Relaxed structures from a DFT study of Ti on Ga's site in GaP (F-43m)

They can include metastable forms and reference structures, such as a clean host or a free molecule. Learned potentials proposed many of the starting structures, and made any amorphous part.

A periodic cell (Ga127P128Ti, charge +1), relaxed in DD-r2SCAN (10.7% exact exchange):
256
Lattice="-10.8878 10.8878 10.8878 10.8878 -10.8878 10.8878 10.8878 10.8878 -10.8878" pbc="T T T"
Ga 10.887 8.166 -8.166
Ga 8.168 10.889 -8.163
P 6.804 6.805 -6.805
P 12.248 6.806 -6.804
P 9.527 9.526 -6.804
P 6.805 12.249 -6.804
Ga 10.886 5.447 -5.445
Ga 16.329 5.443 -5.441
Ga 8.165 8.167 -5.443
Ga 5.446 10.889 -5.441
Ga 10.889 10.884 -5.445
Ga 8.167 13.605 -5.442
P 6.802 4.086 -4.083
P 12.248 4.087 -4.083
P 4.082 6.805 -4.082
P 9.526 6.806 -4.083
P 6.804 9.526 -4.082
P 4.082 12.249 -4.083
P 9.526 12.245 -4.083
P 6.8 14.967 -4.085
Ga 5.439 2.726 -2.727
Ga 10.887 2.734 -2.722
Ga 16.336 2.726 -2.716
Ga 2.721 5.444 -2.723
Ga 8.164 5.447 -2.723
Ga 13.61 5.447 -2.72
Ga 5.443 8.166 -2.722
Ga 10.887 8.166 -2.722
Ga 2.721 10.888 -2.721
Ga 8.164 10.884 -2.72
Ga 5.439 13.605 -2.716
P 1.36 1.361 -1.361
P 6.8 1.365 -1.358
P 12.25 1.372 -1.359
P 17.695 1.363 -1.36
P 4.082 4.083 -1.361
P 9.526 4.087 -1.36
P 14.972 4.086 -1.36
P 1.361 6.805 -1.362
P 6.804 6.806 -1.361
P 12.248 6.806 -1.36
P 4.082 9.526 -1.361
P 9.526 9.526 -1.36
P 1.36 12.249 -1.361
P 6.802 12.246 -1.36
P 4.079 14.969 -1.36
P 1.359 17.692 -1.36
Ga 0 0 0
Ga 10.911 0.025 0.025
Ga 16.341 0.007 0.008
Ga 2.722 2.72 -0.003
Ga 8.167 2.727 -0.002
Ga 13.616 2.732 0.008
Ga 5.446 5.443 -0.003
Ga 10.889 5.447 0.001
Ga 2.722 8.164 -0.003
Ga 8.165 8.165 0
Ga 5.441 10.885 0.001
Ga 10.886 10.884 0.001
Ga 2.718 13.607 0.001
Ga 8.158 13.6 0.008
Ga -0.002 16.332 0
Ga 5.433 16.324 0.008
Ga 2.718 19.052 0.001
P 1.36 -1.361 1.361
P 6.8 -1.358 1.365
P 12.25 -1.359 1.373
P 17.695 -1.36 1.363
P -1.362 1.361 1.361
P 4.083 1.36 1.36
P 9.524 1.365 1.365
P 14.972 1.363 1.364
P 1.361 4.081 1.358
P 6.805 4.082 1.36
P 12.249 4.086 1.363
P 4.084 6.804 1.358
P 9.527 6.806 1.361
P 1.361 9.527 1.357
P 6.804 9.527 1.361
P 4.081 12.248 1.362
P 9.526 12.246 1.363
P 1.36 14.971 1.361
P 6.802 14.968 1.363
P -1.361 17.693 1.361
P 4.079 17.692 1.363
Ga 5.439 -2.727 2.727
Ga 10.887 -2.722 2.735
Ga 16.336 -2.717 2.727
Ga 2.722 -0.003 2.72
Ga 8.167 -0.002 2.727
Ga 13.616 0.007 2.732
Ga 0.005 2.717 2.718
Ga 5.446 2.719 2.719
Ga 10.893 2.726 2.727
Ga 16.334 2.725 2.725
Ga 2.729 5.437 2.712
Ga 8.168 5.443 2.72
Ga 13.61 5.447 2.725
Ga -0.001 8.166 2.71
Ga 5.448 8.161 2.718
Ga 10.887 8.166 2.722
Ga 2.719 10.886 2.717
Ga 8.164 10.885 2.725
Ga -0.006 13.614 2.718
Ga 5.44 13.607 2.725
Ga 2.718 16.331 2.725
P 6.802 -4.084 4.086
P 12.248 -4.083 4.087
P 4.082 -1.361 4.083
P 9.526 -1.361 4.087
P 14.972 -1.36 4.086
P 1.361 1.358 4.081
P 6.805 1.36 4.083
P 12.249 1.363 4.086
P -1.364 4.079 4.079
P 4.085 4.081 4.081
P 9.526 4.083 4.083
P 14.971 4.084 4.084
P 1.362 6.803 4.072
P 6.807 6.804 4.081
P 12.247 6.805 4.083
P -1.363 9.529 4.072
P 4.086 9.529 4.079
P 9.527 9.526 4.083
P 6.804 12.248 4.084
P 1.363 12.253 4.079
P -1.362 14.974 4.081
P 4.081 14.97 4.084
Ga 10.886 -5.445 5.448
Ga 16.329 -5.441 5.443
Ga 2.721 -2.723 5.444
Ga 8.164 -2.723 5.448
Ga 13.61 -2.721 5.448
Ga 5.446 -0.003 5.443
Ga 10.889 0.001 5.448
Ga 2.729 2.712 5.437
Ga 8.168 2.72 5.443
Ga 13.61 2.724 5.447
Ga 0.023 5.419 5.42
Ga 5.453 5.437 5.437
Ga 10.888 5.444 5.444
Ga 16.326 5.446 5.446
Ga 2.746 8.142 5.42
Ga -2.747 8.19 5.42
Ga 8.169 8.164 5.443
Ga 13.606 8.167 5.443
Ga -0.025 10.912 5.42
Ga 5.448 10.886 5.446
Ga -2.73 13.62 5.437
Ga 2.719 13.615 5.446
Ga 8.164 13.607 5.447
P 6.804 -6.805 6.805
P 12.248 -6.805 6.806
P 4.082 -4.082 6.806
P 9.526 -4.083 6.806
P 1.361 -1.362 6.805
P 6.804 -1.361 6.806
P 12.248 -1.361 6.806
P 4.084 1.358 6.805
P 9.527 1.361 6.806
P 1.362 4.071 6.803
P 6.807 4.081 6.805
P 12.247 4.083 6.806
P -1.378 6.788 6.788
P 4.094 6.803 6.803
P 9.527 6.805 6.805
P 14.966 6.805 6.805
P -4.095 9.529 6.803
P 1.377 9.544 6.788
P 6.808 9.527 6.805
P -1.363 12.26 6.803
P 4.086 12.253 6.803
Ga 2.746 5.419 8.142
Ga -2.747 10.912 8.142
Ga 10.887 -8.166 8.166
Ga 8.165 -5.444 8.167
Ga 5.443 -2.722 8.166
Ga 10.887 -2.722 8.166
Ga 2.722 -0.004 8.165
Ga 8.165 0 8.165
Ga -0.001 2.71 8.166
Ga 5.448 2.717 8.161
Ga 10.887 2.722 8.166
Ga -2.747 5.419 8.19
Ga 8.169 5.443 8.165
Ga 13.606 5.443 8.168
Ga -5.457 8.166 8.166
Ti -0.001 8.166 8.166
Ga 5.455 8.166 8.166
Ga 10.887 8.166 8.166
Ga 2.746 10.912 8.19
Ga 8.169 10.889 8.168
P 9.527 -6.805 9.526
P 6.804 -4.083 9.526
P 4.082 -1.362 9.527
P 9.526 -1.361 9.526
P 1.361 1.357 9.527
P 6.804 1.361 9.527
P -1.363 4.071 9.529
P 4.086 4.079 9.53
P 9.527 4.083 9.527
P -4.095 6.803 9.529
P 1.377 6.788 9.544
P 6.808 6.805 9.527
P -6.81 9.527 9.527
P -1.378 9.544 9.544
P 4.094 9.529 9.529
P 9.527 9.527 9.527
Ga 8.168 -8.164 10.889
Ga 5.446 -5.441 10.889
Ga 10.889 -5.445 10.885
Ga 2.721 -2.721 10.888
Ga 8.164 -2.721 10.885
Ga 5.441 0.001 10.885
Ga 10.886 0.001 10.885
Ga 2.719 2.717 10.886
Ga 8.164 2.724 10.885
Ga -0.025 5.419 10.913
Ga 5.448 5.446 10.886
Ga -2.747 8.142 10.913
Ga 2.746 8.19 10.913
Ga 8.169 8.167 10.889
Ga -5.449 10.886 10.886
P 6.805 -6.804 12.25
P 4.082 -4.083 12.249
P 9.526 -4.083 12.245
P 1.36 -1.362 12.249
P 6.803 -1.36 12.246
P 4.081 1.362 12.248
P 9.526 1.363 12.246
P 6.804 4.084 12.248
P 1.363 4.079 12.253
P -1.363 6.803 12.261
P 4.086 6.802 12.253
Ga 8.167 -5.442 13.605
Ga 5.439 -2.717 13.606
Ga 2.718 0.001 13.608
Ga 8.158 0.007 13.6
Ga -0.006 2.717 13.615
Ga 5.44 2.725 13.607
Ga -2.73 5.437 13.62
Ga 2.719 5.446 13.615
Ga 8.164 5.447 13.608
P 6.8 -4.086 14.967
P 4.079 -1.36 14.969
P 1.36 1.361 14.971
P 6.802 1.363 14.969
P -1.362 4.081 14.974
P 4.081 4.084 14.97
Ga -0.002 0 16.332
Ga 5.433 0.007 16.325
Ga 2.718 2.724 16.331
P 1.359 -1.361 17.693
P -1.361 1.361 17.693
P 4.079 1.363 17.693
Ga 2.718 0.001 19.053

A periodic cell (Ga127P128Ti, net moment 1 μB), relaxed in DD-r2SCAN (10.7% exact exchange):
256
Lattice="-10.8878 10.8878 10.8878 10.8878 -10.8878 10.8878 10.8878 10.8878 -10.8878" pbc="T T T"
Ga 8.159 10.887 -8.159
P 6.805 6.804 -6.805
P 9.528 9.524 -6.806
P 6.801 12.251 -6.801
Ga 5.444 5.445 -5.444
Ga 8.166 8.166 -5.445
Ga 13.608 8.163 -5.443
Ga 5.442 10.887 -5.442
P 6.805 4.083 -4.083
P 12.249 4.076 -4.076
P 4.085 6.809 -4.085
P 9.526 6.803 -4.083
P 6.806 9.528 -4.084
P 4.082 12.248 -4.082
P 4.082 17.692 -4.082
Ga 5.444 2.725 -2.72
Ga 10.887 2.718 -2.717
Ga 16.332 2.722 -2.721
Ga 8.166 5.444 -2.721
Ga 13.609 5.443 -2.721
Ga 2.723 5.452 -2.723
Ga 5.445 8.169 -2.722
Ga 10.887 8.165 -2.723
Ga 2.721 10.888 -2.722
Ga 8.167 10.888 -2.723
Ga 5.445 13.607 -2.723
Ga 2.723 16.325 -2.724
P 1.391 1.418 -1.392
P 6.802 1.362 -1.36
P 12.25 1.36 -1.358
P 17.694 1.363 -1.359
P 4.097 4.103 -1.363
P 9.526 4.083 -1.36
P 14.971 4.084 -1.361
P 1.361 6.809 -1.361
P 6.811 6.812 -1.362
P 12.248 6.805 -1.361
P 4.084 9.528 -1.361
P 9.529 9.528 -1.362
P 1.361 12.248 -1.361
P 6.807 12.248 -1.361
P 4.085 14.966 -1.362
P 1.363 17.682 -1.364
Ti -0.001 0 0
Ga 5.441 0 0
Ga 10.887 0 0
Ga 16.333 0 0
Ga 8.164 2.723 0
Ga 13.61 2.723 0
Ga 2.741 2.75 -0.001
Ga -0.001 5.449 0
Ga 10.887 5.444 0
Ga 5.453 5.456 0.002
Ga 2.723 8.168 0
Ga 8.17 8.17 0.001
Ga -0.001 10.888 0
Ga 5.445 10.888 0
Ga 2.723 13.607 0
Ga -0.001 16.327 0
Ga 5.453 16.319 -0.001
Ga 2.741 19.026 0.002
P 6.802 -1.362 1.36
P 12.25 -1.36 1.359
P -1.393 1.418 1.392
P 4.081 1.363 1.359
P 9.525 1.36 1.359
P 14.972 1.362 1.36
P 1.363 4.093 1.364
P 6.804 4.084 1.361
P 12.249 4.083 1.361
P -1.362 6.809 1.362
P 4.085 6.81 1.362
P 9.527 6.805 1.362
P 1.361 9.528 1.361
P 6.807 9.528 1.362
P -1.362 12.248 1.361
P 4.084 12.248 1.362
P 1.361 14.967 1.362
P -1.365 17.682 1.364
P 4.097 17.672 1.363
P 1.391 20.357 1.392
Ga 10.887 -2.718 2.718
Ga 16.332 -2.722 2.721
Ga 2.728 0.001 2.729
Ga 8.164 0 2.721
Ga 13.611 0 2.721
Ga 5.442 2.722 2.721
Ga 10.888 2.718 2.718
Ga 16.331 2.725 2.721
Ga -0.002 2.75 2.742
Ga 8.166 5.443 2.722
Ga 13.609 5.444 2.722
Ga -2.724 5.452 2.724
Ga 2.723 5.451 2.724
Ga 0 8.168 2.723
Ga 5.445 8.168 2.723
Ga 10.887 8.165 2.723
Ga -2.722 10.888 2.722
Ga 2.721 10.888 2.722
Ga 8.167 10.888 2.724
Ga -0.001 13.607 2.723
Ga 5.445 13.607 2.723
Ga -2.724 16.325 2.724
Ga 2.723 16.324 2.724
Ga 0.001 19.025 2.742
P 6.805 -4.083 4.083
P 12.249 -4.076 4.077
P 4.086 -1.363 4.087
P 9.526 -1.36 4.081
P 14.972 -1.36 4.082
P 1.358 1.364 4.081
P 6.803 1.36 4.082
P 12.249 1.36 4.081
P -1.364 4.103 4.098
P 4.082 4.084 4.082
P 9.525 4.076 4.077
P 14.97 4.083 4.083
P -4.086 6.809 4.086
P 1.361 6.81 4.086
P 6.804 6.804 4.083
P 12.248 6.803 4.083
P -1.362 9.528 4.085
P 4.082 9.528 4.083
P 9.527 9.526 4.085
P -4.083 12.248 4.083
P 1.361 12.248 4.085
P 6.806 12.248 4.085
P -1.363 14.966 4.086
P 4.085 14.966 4.086
P 1.362 17.672 4.098
Ga 5.444 -5.445 5.445
Ga 10.886 -5.431 5.434
Ga 8.164 -2.719 5.442
Ga 13.61 -2.719 5.442
Ga -0.001 0 5.442
Ga 5.445 0 5.446
Ga 10.887 0 5.442
Ga -2.721 2.725 5.444
Ga 2.721 2.722 5.443
Ga 8.165 2.719 5.442
Ga 13.61 2.719 5.442
Ga -5.445 5.445 5.445
Ga 5.443 5.443 5.444
Ga 10.889 5.431 5.434
Ga -2.723 8.169 5.446
Ga 2.722 8.168 5.446
Ga 8.167 8.163 5.444
Ga -5.443 10.888 5.443
Ga -0.001 10.888 5.446
Ga 5.442 10.888 5.443
Ga -2.723 13.607 5.446
Ga 2.722 13.607 5.446
Ga 0.001 5.456 5.454
Ga -0.002 16.319 5.454
P 6.805 -6.804 6.806
P 12.25 -6.784 6.79
P 4.083 -4.084 6.806
P 9.525 -4.078 6.803
P 1.36 -1.362 6.803
P 6.805 -1.36 6.805
P 12.249 -1.36 6.804
P -1.361 1.362 6.803
P 4.081 1.36 6.804
P 9.526 1.36 6.804
P -4.084 4.083 6.806
P 1.36 4.084 6.805
P 6.802 4.078 6.803
P 12.249 4.078 6.803
P -1.362 6.812 6.811
P 4.082 6.804 6.805
P 9.524 6.784 6.79
P -4.085 9.528 6.807
P 1.361 9.528 6.808
P 6.801 9.525 6.802
P 12.246 9.524 6.807
P -1.362 12.248 6.808
P 4.084 12.248 6.807
P -6.802 12.251 6.802
Ga 10.889 -8.138 8.147
Ga 10.886 8.138 8.147
Ga 8.163 -5.437 8.164
Ga 5.441 -2.719 8.165
Ga 10.887 -2.72 8.165
Ga 2.72 0 8.165
Ga 8.165 0 8.166
Ga -0.001 2.723 8.165
Ga 5.441 2.719 8.165
Ga 10.887 2.72 8.165
Ga -2.722 5.444 8.167
Ga 2.721 5.443 8.167
Ga 8.164 5.436 8.164
Ga -5.446 8.166 8.167
Ga 0 8.17 8.171
Ga 5.443 8.163 8.168
Ga -8.16 10.887 8.16
Ga -2.724 10.888 8.168
Ga 2.723 10.888 8.168
Ga 8.159 10.889 8.16
P 9.523 -6.795 9.524
P 6.802 -4.078 9.526
P 4.08 -1.36 9.526
P 9.526 -1.36 9.527
P 1.358 1.36 9.526
P 6.803 1.36 9.527
P -1.361 4.083 9.527
P 4.076 4.076 9.526
P 9.526 4.079 9.527
P -4.084 6.803 9.527
P 1.361 6.805 9.528
P 6.79 6.784 9.525
P -6.807 9.524 9.529
P -1.363 9.528 9.529
P 4.084 9.526 9.528
P 9.495 9.469 9.496
Ga 8.146 -8.138 10.89
Ga 5.434 -5.431 10.887
Ga 2.717 -2.718 10.888
Ga 8.164 -2.72 10.888
Ga -0.001 0 10.888
Ga 5.441 0 10.888
Ga -2.718 2.718 10.888
Ga 2.717 2.718 10.889
Ga 8.164 2.72 10.888
Ga -0.001 5.444 10.888
Ga 5.434 5.431 10.89
Ga 8.146 8.138 10.886
Ga -2.724 8.165 10.888
Ga 2.723 8.165 10.888
P 4.076 -4.076 12.25
P 6.803 -1.36 12.249
P 4.08 1.36 12.25
P -4.077 4.076 12.25
P 1.36 4.083 12.249
P -1.362 6.805 12.249
P 4.083 6.803 12.249
P 6.806 9.524 12.247
P 6.79 -6.784 12.251
P 1.358 -1.36 12.25
P -1.359 1.36 12.25
P 6.802 4.078 12.25
Ga 5.441 -2.719 13.611
Ga 2.72 0 13.612
Ga -0.001 2.723 13.611
Ga 5.441 2.719 13.611
Ga -2.722 5.443 13.61
Ga 2.721 5.444 13.61
Ga -5.444 8.163 13.609
P 4.081 -1.36 14.972
P 1.36 1.362 14.973
P -1.362 4.084 14.971
P 4.083 4.083 14.971
Ga 2.721 -2.722 16.333
Ga -0.001 0 16.334
Ga -2.722 2.722 16.333
Ga 2.72 2.725 16.332
P -1.359 1.363 17.695

A periodic cell (Ga127P128Ti, charge -1, net moment 2 μB), relaxed in DD-r2SCAN (10.7% exact exchange):
256
Lattice="-10.8878 10.8878 10.8878 10.8878 -10.8878 10.8878 10.8878 10.8878 -10.8878" pbc="T T T"
Ga 10.911 8.154 -8.154
Ga 8.153 10.911 -8.154
P 6.807 6.808 -6.807
P 12.25 6.784 -6.784
P 9.526 9.527 -6.811
P 6.783 12.251 -6.784
Ga 8.171 8.172 -5.45
Ga 5.447 5.448 -5.447
Ga 10.89 5.433 -5.432
Ga 5.432 10.891 -5.432
P 6.808 4.086 -4.085
P 12.249 4.074 -4.074
P 4.085 6.809 -4.085
P 9.527 6.805 -4.083
P 6.804 9.527 -4.083
P 4.073 12.25 -4.074
Ga 5.444 2.726 -2.725
Ga 10.888 2.717 -2.716
Ga 16.338 2.716 -2.715
Ga 2.725 5.445 -2.725
Ga 8.168 5.446 -2.723
Ga 13.611 5.441 -2.719
Ga 5.446 8.168 -2.723
Ga 10.889 8.167 -2.725
Ga 2.716 10.888 -2.716
Ga 8.166 10.889 -2.725
Ga 5.441 13.611 -2.719
Ga 2.715 16.338 -2.715
P 1.411 1.412 -1.411
P 6.801 1.361 -1.361
P 12.25 1.358 -1.358
P 17.698 1.361 -1.361
P 4.103 4.104 -1.363
P 9.526 4.082 -1.36
P 14.971 4.083 -1.36
P 1.36 6.802 -1.361
P 6.813 6.814 -1.361
P 12.248 6.806 -1.361
P 4.082 9.526 -1.36
P 9.529 9.529 -1.363
P 6.805 12.248 -1.361
P 1.358 12.251 -1.358
P 4.082 14.972 -1.36
P 1.36 17.699 -1.361
Ti -0.001 0 0
Ga 5.433 0 0
Ga 10.887 0 0
Ga 16.342 0 0
Ga 2.733 2.734 -0.023
Ga 8.162 2.721 -0.001
Ga 13.613 2.721 0.002
Ga -0.001 5.433 0
Ga 10.887 5.444 0
Ga 5.454 5.455 -0.003
Ga 2.721 8.162 -0.001
Ga 8.171 8.171 0
Ga -0.001 10.888 0
Ga 5.443 10.888 0
Ga 2.721 13.614 0.002
Ga -0.001 16.342 0
P 1.411 -1.412 1.412
P 6.801 -1.361 1.361
P 12.25 -1.358 1.359
P 17.698 -1.361 1.361
P -1.412 1.412 1.412
P 4.076 1.361 1.361
P 9.524 1.358 1.359
P 14.973 1.361 1.361
P 1.36 4.077 1.361
P 6.803 4.083 1.361
P 12.249 4.082 1.361
P -1.362 6.802 1.361
P 4.082 6.804 1.361
P 9.527 6.806 1.362
P 1.358 9.525 1.359
P 6.805 9.528 1.362
P 4.082 12.249 1.361
P -1.359 12.251 1.359
P 1.36 14.974 1.361
P -1.362 17.699 1.361
Ga 5.444 -2.726 2.726
Ga 10.888 -2.717 2.717
Ga 16.338 -2.716 2.716
Ga 2.733 -0.023 2.734
Ga 8.162 -0.001 2.722
Ga 13.613 0.001 2.722
Ga -0.024 2.734 2.734
Ga 5.437 2.716 2.716
Ga 10.887 2.717 2.717
Ga 16.33 2.726 2.726
Ga -2.726 5.445 2.726
Ga 2.715 5.437 2.716
Ga 8.164 5.441 2.72
Ga 13.607 5.446 2.724
Ga -0.002 8.162 2.722
Ga 5.441 8.164 2.72
Ga 10.886 8.167 2.726
Ga -2.717 10.888 2.717
Ga 2.716 10.888 2.717
Ga 8.166 10.886 2.726
Ga 0.001 13.614 2.722
Ga 5.446 13.607 2.724
Ga -2.716 16.338 2.716
Ga 2.725 16.331 2.726
P 6.808 -4.086 4.086
P 12.249 -4.074 4.074
P 4.103 -1.363 4.104
P 9.526 -1.36 4.083
P 14.971 -1.36 4.083
P 1.36 1.361 4.077
P 6.803 1.36 4.083
P 12.249 1.36 4.083
P -1.364 4.104 4.104
P 4.08 4.08 4.081
P 9.526 4.074 4.074
P 14.966 4.086 4.086
P -4.086 6.809 4.086
P 1.36 6.804 4.083
P 6.801 6.802 4.079
P 12.248 6.805 4.084
P -1.361 9.526 4.083
P 4.073 9.526 4.074
P 9.526 9.527 4.087
P -4.075 12.25 4.074
P 1.36 12.249 4.083
P 6.804 12.248 4.084
P -1.361 14.972 4.083
P 4.085 14.967 4.086
Ga 5.447 -5.448 5.448
Ga 10.89 -5.433 5.433
Ga 2.725 -2.726 5.445
Ga 8.168 -2.723 5.447
Ga 13.611 -2.719 5.442
Ga -0.001 0 5.434
Ga 10.887 0 5.444
Ga -2.726 2.726 5.445
Ga 2.715 2.716 5.438
Ga 8.164 2.719 5.442
Ga 13.607 2.723 5.447
Ga -5.448 5.448 5.448
Ga 5.439 5.44 5.44
Ga 10.884 5.433 5.433
Ga -2.724 8.168 5.447
Ga 2.719 8.164 5.442
Ga 8.161 8.162 5.443
Ga -5.433 10.891 5.433
Ga -0.001 10.888 5.444
Ga 5.432 10.885 5.433
Ga -2.72 13.611 5.442
Ga 2.723 13.607 5.447
Ga 5.454 -0.003 5.455
Ga -0.003 5.455 5.455
P 6.807 -6.808 6.808
P 12.25 -6.784 6.784
P 4.085 -4.086 6.809
P 9.527 -4.084 6.805
P 1.36 -1.361 6.802
P 6.813 -1.362 6.814
P 12.248 -1.361 6.806
P -1.362 1.361 6.802
P 4.082 1.36 6.804
P 9.527 1.362 6.806
P -4.086 4.086 6.809
P 1.36 4.083 6.804
P 6.801 4.079 6.802
P 12.248 4.084 6.805
P -6.808 6.808 6.808
P -1.362 6.814 6.814
P 4.078 6.802 6.802
P 9.524 6.784 6.784
P -4.084 9.527 6.805
P 1.361 9.528 6.806
P 6.783 9.525 6.784
P -1.362 12.248 6.806
P 4.083 12.248 6.805
P -6.785 12.251 6.784
Ga 10.911 -8.154 8.154
Ga 8.171 -5.45 8.172
Ga 5.446 -2.723 8.169
Ga 10.889 -2.726 8.167
Ga 2.721 -0.001 8.163
Ga 8.171 0 8.172
Ga -0.002 2.721 8.163
Ga 5.441 2.719 8.165
Ga 10.886 2.726 8.167
Ga -2.724 5.446 8.169
Ga 2.719 5.441 8.165
Ga 8.161 5.443 8.162
Ga -5.451 8.172 8.172
Ga -0.001 8.171 8.172
Ga 5.442 8.162 8.162
Ga 10.864 8.154 8.154
Ga -8.155 10.911 8.154
Ga -2.726 10.889 8.167
Ga 2.725 10.886 8.167
Ga 8.153 10.865 8.154
P 9.526 -6.811 9.527
P 6.804 -4.084 9.528
P 4.082 -1.36 9.527
P 9.529 -1.363 9.53
P 1.358 1.358 9.525
P 6.805 1.361 9.528
P -1.361 4.082 9.527
P 4.073 4.074 9.526
P 9.526 4.086 9.527
P -4.084 6.805 9.528
P 1.361 6.806 9.528
P 6.783 6.784 9.525
P -6.812 9.527 9.527
P -1.364 9.529 9.53
P 4.086 9.527 9.527
P 9.476 9.476 9.477
Ga 8.153 -8.154 10.912
Ga 5.432 -5.433 10.891
Ga 2.716 -2.717 10.889
Ga 8.166 -2.726 10.89
Ga -0.001 0 10.888
Ga 5.443 0 10.888
Ga -2.717 2.717 10.889
Ga 2.716 2.717 10.888
Ga 8.166 2.726 10.887
Ga -5.433 5.433 10.891
Ga -0.001 5.444 10.888
Ga 5.432 5.433 10.885
Ga -8.155 8.154 10.912
Ga -2.726 8.167 10.89
Ga 2.725 8.167 10.887
Ga 8.153 8.154 10.865
P 4.074 -4.074 12.25
P 6.805 -1.361 12.249
P 4.082 1.36 12.25
P -4.075 4.074 12.25
P 1.36 4.082 12.25
P 6.804 4.084 12.249
P -1.362 6.806 12.249
P 4.083 6.805 12.249
P 6.783 -6.784 12.251
P 1.358 -1.358 12.251
P -1.359 1.358 12.251
P -6.785 6.784 12.251
Ga 5.441 -2.719 13.612
Ga 2.721 0.001 13.614
Ga 0.001 2.721 13.614
Ga 5.446 2.723 13.608
Ga -2.72 5.441 13.612
Ga 2.723 5.446 13.608
P 4.082 -1.36 14.972
P 1.36 1.361 14.974
P -1.361 4.083 14.972
P 4.085 4.086 14.967
Ga 2.715 -2.716 16.339
Ga -0.001 0 16.343
Ga -2.716 2.716 16.339
Ga 2.725 2.726 16.331
P 1.36 -1.361 17.699
P -1.362 1.361 17.699
